Relaxed crystal structures

Er2VO5 (Pnma), relaxed in r2SCAN+U:
{"group": "Pnma", "cell": {"a": 10.146, "b": 3.653, "c": 11.078}, "sites": [["Er", "4c", 0.1228, 0.25, 0.2268], ["Er", "4c", 0.1377, 0.25, 0.5545], ["V", "4c", 0.1661, 0.25, 0.8828], ["O", "4c", 0.4953, 0.25, 0.1064], ["O", "4c", 0.2259, 0.25, 0.0439], ["O", "4c", 0.2533, 0.25, 0.7319], ["O", "4c", 0.5025, 0.25, 0.6497], ["O", "4c", 0.2689, 0.25, 0.3855]]}

ZnV2O6 (Pbcn), relaxed in r2SCAN+U:
{"group": "Pbcn", "cell": {"a": 13.518, "b": 5.586, "c": 4.781}, "sites": [["Zn", "4c", 0, 0.1879, 0.25], ["V", "8d", 0.1627, 0.3161, 0.7542], ["O", "8d", 0.0984, 0.3997, 0.4484], ["O", "8d", 0.0837, 0.1246, 0.9013], ["O", "8d", 0.2534, 0.1353, 0.5955]]}

MgV2O6 (Pbcn), relaxed in r2SCAN+U:
{"group": "Pbcn", "cell": {"a": 13.55, "b": 5.567, "c": 4.802}, "sites": [["Mg", "4c", 0, 0.1823, 0.25], ["V", "8d", 0.1624, 0.3158, 0.7553], ["O", "8d", 0.0986, 0.401, 0.4523], ["O", "8d", 0.0836, 0.122, 0.898], ["O", "8d", 0.2537, 0.138, 0.5981]]}

CoV2O6 (Pbcn), relaxed in r2SCAN+U:
{"group": "Pbcn", "cell": {"a": 13.472, "b": 5.561, "c": 4.806}, "sites": [["Co", "4c", 0, 0.1681, 0.25], ["V", "8d", 0.1626, 0.3188, 0.7455], ["O", "8d", 0.0979, 0.3968, 0.441], ["O", "8d", 0.0832, 0.1269, 0.8971], ["O", "8d", 0.2536, 0.1343, 0.5914]]}
